Relaxed surfaces of In2ZnGeN4 (Pmn21)

Miller indices refer to the conventional cell with roughly a = 6.7 Å, b = 5.8 Å, c = 5.5 Å. A slab's termination, or an adsorbate's site, needn't be the most stable one. Unless it was free, the lattice is the bulk crystal's, which may come from another functional.

A (100) slab (8 Ge, 16 In, 32 N and 8 Zn atoms), relaxed in r2SCAN+rVV10:
64
Lattice="5.4442 0 0 0 11.5952 0 0 0 27.8088" pbc="T T F"
N 1.272 2.914 6.389
In 3.925 11.484 6.442
N 0.854 2.322 7.21
In 0.994 8.967 7.278
N 3.036 9.611 7.419
Zn 4.082 7.972 7.598
Ge 3.536 4.801 8.538
N 3.472 0.638 8.72
N 3.388 6.571 8.679
N 0.874 10.578 8.894
Ge 2.729 10.56 9.024
Zn 5.373 0.647 9.181
In 2.787 1.893 10.316
N 3.289 4.02 10.342
In 2.758 7.546 10.45
N 3.316 9.671 10.544
N 0.635 1.836 10.638
In 0.028 9.612 10.615
In 5.395 3.847 10.718
N 0.676 7.638 10.787
N 3.609 0.975 12.116
Ge 0.023 0.96 12.244
Zn 2.77 4.876 12.185
N 0.741 5.032 12.226
N 3.639 6.701 12.215
Zn 2.757 10.687 12.232
Ge 0.047 6.784 12.251
N 0.718 10.849 12.26
N 0.595 1.842 13.785
In 2.75 7.679 13.849
In 2.764 1.885 13.854
N 3.314 3.975 13.944
N 0.592 7.62 13.865
In 0.028 3.917 13.96
In 0.042 9.71 13.955
N 3.317 9.753 14.023
N 3.44 0.746 15.549
Zn 0.035 0.908 15.577
Ge 2.769 4.811 15.557
N 0.917 4.894 15.594
N 3.464 6.563 15.583
Zn 0.048 6.719 15.624
Ge 2.746 10.635 15.564
N 0.887 10.62 15.693
N 3.398 3.957 17.022
In 2.673 7.748 17.091
In 2.75 1.983 17.194
N 3.357 9.759 17.17
N 0.594 1.925 17.265
In 0.036 4.049 17.358
N 0.567 7.576 17.467
In 0.065 9.702 17.493
Zn 2.651 10.948 18.628
Ge 0.007 1.035 18.785
N 3.596 1.018 18.915
N 0.666 5.024 19.13
N 0.75 10.957 19.089
Ge 0.813 6.794 19.271
Zn 1.36 3.624 20.211
N 0.314 1.984 20.39
In 3.716 2.628 20.531
N 3.576 9.273 20.599
In 1.203 0.111 21.367
N 3.994 8.682 21.419

A (100) slab (6 Ge, 12 In, 24 N and 6 Zn atoms), relaxed in r2SCAN+rVV10 with the first 23 atoms held:
48
Lattice="5.4442 0 0 0 5.7976 0 0 0 32.9373" pbc="T T F"
In 2.725 1.873 12.2
In 0.003 3.924 12.224
N 0.565 1.843 12.322
N 3.587 0.929 13.893
Ge 5.443 0.978 13.893
Zn 2.73 4.883 13.893
N 0.698 5.056 13.893
N 0.565 1.843 15.463
In 2.725 1.873 15.585
In 0.003 3.924 15.562
N 3.287 3.954 15.683
N 3.42 0.741 17.254
Zn 0.008 0.915 17.254
Ge 2.721 4.819 17.254
N 0.865 4.869 17.254
N 3.287 3.954 18.825
In 2.725 1.873 18.923
In 0.003 3.924 18.946
N 0.565 1.843 19.045
N 3.587 0.929 20.615
Ge 5.443 0.978 20.615
Zn 2.73 4.883 20.615
N 0.698 5.056 20.615
N 3.62 0.924 7.141
N 0.743 5.003 7.125
Zn 2.628 5.087 7.422
Ge 5.334 0.719 7.483
N 0.598 1.826 8.78
In 2.749 1.907 8.795
In 0.009 3.869 8.773
N 3.308 3.96 8.989
N 3.41 0.755 10.519
N 0.859 4.839 10.511
Zn 0.001 0.881 10.589
Ge 2.718 4.827 10.552
N 3.286 3.957 12.117
N 0.567 1.838 22.183
In 2.731 1.863 22.316
In 0.005 3.924 22.283
N 3.281 3.955 22.38
N 3.43 0.718 24.018
Zn 0.012 0.906 24.02
Ge 2.731 4.789 23.987
N 0.867 4.864 24.013
In 5.383 3.725 25.55
N 3.309 3.891 25.496
In 2.572 1.902 25.565
N 0.527 1.752 25.786
